Relaxed surfaces of Mg2NbN3 (C2/c)

Miller indices refer to the conventional cell with roughly a = 5.3 Å, b = 9.1 Å, c = 10.2 Å, beta = 99.9°. A slab's termination, or an adsorbate's site, needn't be the most stable one. Unless it was free, the lattice is the bulk crystal's, which may come from another functional.

A (101) slab (40 Mg, 60 N and 20 Nb atoms), relaxed in r2SCAN with the first 24 atoms held:
120
Lattice="9.2806 0 0 0 12.3554 0 0 0 23.654" pbc="T T F"
N 2.248 3.933 11.75
N 2.392 10.11 11.75
N 5.422 0.687 11.813
Mg 0.751 2.329 11.798
Mg 6.96 2.342 11.827
N 5.474 3.909 11.761
N 8.499 3.998 11.841
Nb 0.815 5.431 11.827
Mg 3.892 5.431 11.827
Nb 7.018 5.431 11.827
N 8.499 6.864 11.813
Mg 3.89 8.507 11.798
Mg 6.96 8.52 11.827
N 8.447 10.086 11.761
N 5.422 10.176 11.841
Mg 0.748 11.609 11.827
Nb 3.825 11.609 11.827
Nb 6.903 11.609 11.827
N 2.392 0.752 11.904
N 8.447 0.776 11.893
Mg 3.89 2.356 11.856
N 2.248 6.93 11.904
N 5.474 6.954 11.893
Mg 0.751 8.533 11.856
N 2.217 0.89 7.367
N 5.502 0.859 7.414
N 8.506 0.895 7.444
N 8.507 3.743 7.371
Mg 0.736 5.484 7.44
Mg 3.873 5.47 7.432
N 8.419 7.037 7.414
N 2.423 7.068 7.367
N 5.415 7.073 7.444
N 5.414 9.92 7.371
Mg 0.767 11.648 7.432
Mg 3.904 11.661 7.44
Mg 3.863 2.292 7.453
Mg 7.011 5.41 7.464
Mg 0.777 8.47 7.453
Mg 6.91 11.588 7.464
Nb 0.767 2.26 7.592
Nb 6.93 2.27 7.604
N 5.492 3.84 7.556
N 2.24 3.854 7.573
Nb 3.873 8.437 7.592
Nb 6.991 8.448 7.604
N 2.4 10.032 7.573
N 8.429 10.018 7.556
Mg 2.355 0.828 9.647
Mg 5.374 0.778 9.627
N 0.806 2.353 9.564
N 6.916 2.366 9.554
Nb 2.364 3.946 9.574
Nb 5.383 3.937 9.623
Mg 8.515 3.912 9.617
N 3.874 5.339 9.631
Mg 2.286 7.005 9.647
Mg 8.547 6.956 9.627
N 3.834 8.531 9.564
N 7.005 8.544 9.554
Nb 2.277 10.123 9.574
Mg 5.406 10.09 9.617
Nb 8.538 10.115 9.623
N 0.767 11.516 9.631
Mg 8.504 0.791 9.702
N 3.862 2.484 9.674
N 0.832 5.415 9.707
N 6.892 5.384 9.73
Mg 5.417 6.969 9.702
N 0.779 8.661 9.674
N 3.808 11.593 9.707
N 7.029 11.562 9.73
N 0.832 5.447 13.947
N 6.892 5.478 13.924
N 3.808 11.625 13.947
N 7.029 11.656 13.924
Nb 8.538 0.748 14.031
Mg 5.406 0.773 14.037
N 0.779 2.201 13.98
Mg 2.286 3.857 14.007
Mg 5.417 3.893 13.952
Mg 8.547 3.907 14.027
N 3.874 5.524 14.023
Nb 5.383 6.926 14.031
Mg 8.515 6.951 14.037
N 3.862 8.379 13.98
Mg 2.355 10.035 14.007
Mg 5.374 10.085 14.027
Mg 8.504 10.071 13.952
N 0.767 11.702 14.023
Nb 2.277 0.739 14.08
N 3.834 2.332 14.09
N 7.005 2.319 14.1
Nb 2.364 6.917 14.08
N 0.806 8.509 14.09
N 6.916 8.496 14.1
Nb 6.991 2.415 16.05
Nb 6.93 8.592 16.05
N 2.4 0.83 16.081
N 8.429 0.844 16.098
Nb 3.873 2.425 16.062
N 2.24 7.008 16.081
N 5.492 7.022 16.098
Nb 0.767 8.603 16.062
Mg 0.777 2.392 16.202
N 5.415 3.789 16.21
N 8.419 3.826 16.24
Mg 0.736 5.379 16.214
Mg 3.873 5.392 16.222
Mg 7.011 5.452 16.19
Mg 3.863 8.57 16.202
N 5.502 10.003 16.24
N 8.506 9.967 16.21
Mg 0.767 11.57 16.222
Mg 3.904 11.557 16.214
Mg 6.91 11.63 16.19
N 5.414 0.942 16.283
N 2.423 3.795 16.287
N 8.507 7.12 16.283
N 2.217 9.972 16.287

A (13-3) slab (40 Mg, 60 N and 20 Nb atoms), relaxed in r2SCAN with the first 24 atoms held:
120
Lattice="9.2679 0 0 -3.0553 12.3384 0 0 0 23.6929" pbc="T T F"
N 8.493 0.664 11.828
Mg 3.884 2.295 11.821
Mg 6.957 2.32 11.846
N -0.828 3.89 11.789
N 2.398 3.913 11.774
Mg 0.774 5.392 11.829
Nb 3.847 5.376 11.806
Nb 6.945 5.384 11.817
N 5.431 6.86 11.82
Mg 0.796 8.49 11.846
Mg 6.936 8.492 11.84
N -0.812 10.074 11.763
N 2.406 10.073 11.762
N 2.249 0.728 11.919
N 5.474 0.751 11.904
Mg 0.763 2.346 11.872
N 5.421 3.976 11.865
N -0.815 6.906 11.931
N 2.404 6.906 11.93
Mg 3.924 8.487 11.853
N 5.428 10.12 11.873
Nb -2.256 11.603 11.887
Mg 0.817 11.587 11.864
Nb 3.914 11.595 11.876
N 8.414 0.84 7.414
N 2.424 0.867 7.373
N 5.425 3.732 7.371
Mg 0.789 5.564 7.423
N -0.843 7.033 7.381
N 2.433 7.028 7.39
N 5.441 9.883 7.371
Mg -2.318 11.615 7.45
N 5.414 0.874 7.456
Mg 0.778 2.27 7.457
Mg 3.926 5.407 7.466
Mg 6.931 5.407 7.456
N 5.431 7.027 7.488
Mg 0.79 8.474 7.475
Mg 3.952 11.538 7.477
Mg 0.815 11.59 7.453
Nb 3.852 2.228 7.602
Nb 6.964 2.223 7.605
N -0.837 3.809 7.579
N 2.414 3.821 7.582
Nb 3.834 8.432 7.615
Nb 6.972 8.413 7.608
N -0.817 10.001 7.587
N 2.424 9.999 7.566
Mg 8.531 0.744 9.641
N 3.831 2.322 9.572
N 7.001 2.343 9.56
Nb -0.737 3.912 9.573
Nb 2.28 3.918 9.576
Mg 5.416 3.869 9.622
N 0.785 5.341 9.621
N 3.839 8.515 9.57
N 7.012 8.522 9.567
Nb -0.726 10.102 9.608
N 0.808 11.485 9.65
Mg 2.285 0.797 9.668
Mg 5.41 0.765 9.718
N 0.785 2.47 9.689
N 3.82 5.357 9.739
N 7.031 5.359 9.737
Mg 5.422 6.912 9.677
Mg -0.719 6.98 9.668
Mg 2.297 6.978 9.676
N 0.795 8.604 9.697
Nb 2.322 10.096 9.67
Mg 5.44 10.057 9.65
N 3.833 11.526 9.745
N -2.226 11.562 9.717
N 7.027 5.453 13.948
N 3.861 2.171 14.004
Mg 2.362 3.844 14.025
Mg -0.764 3.876 13.974
N 3.818 5.417 13.976
N 0.783 5.494 14.043
Nb -0.73 6.884 14.023
Mg 5.419 6.922 14.042
N 0.796 8.375 13.996
Mg -0.706 10.001 14.017
Mg 2.31 9.999 14.025
Mg 5.437 10.067 14.016
N -2.229 11.623 13.954
N 3.828 11.62 13.956
Nb 2.367 0.722 14.116
Nb 5.383 0.729 14.12
Mg 8.499 0.772 14.071
N 0.816 2.319 14.121
N 6.914 2.298 14.133
Mg 5.384 3.896 14.052
Nb 2.317 6.878 14.085
N 3.847 8.457 14.126
N 7.02 8.464 14.123
N 0.806 11.639 14.072
N 2.233 0.82 16.111
N 5.484 0.832 16.114
Nb 0.794 2.413 16.091
Nb 6.95 2.418 16.088
N -0.833 6.981 16.127
N 2.408 6.978 16.106
Nb 7.025 8.548 16.078
Nb 3.887 8.566 16.085
Mg 3.869 2.371 16.236
N -0.767 3.767 16.236
Mg 0.776 5.389 16.24
Mg 3.91 5.364 16.243
Mg 6.907 5.441 16.216
Mg 0.801 8.506 16.218
N 5.428 9.952 16.205
Mg -2.335 11.572 16.227
Mg 3.928 11.572 16.237
N 8.49 0.909 16.322
N 2.222 3.774 16.32
N 5.501 3.801 16.279
N 5.419 7.096 16.322
N 2.434 9.946 16.312
N -0.842 9.952 16.303
Mg 0.803 11.415 16.27
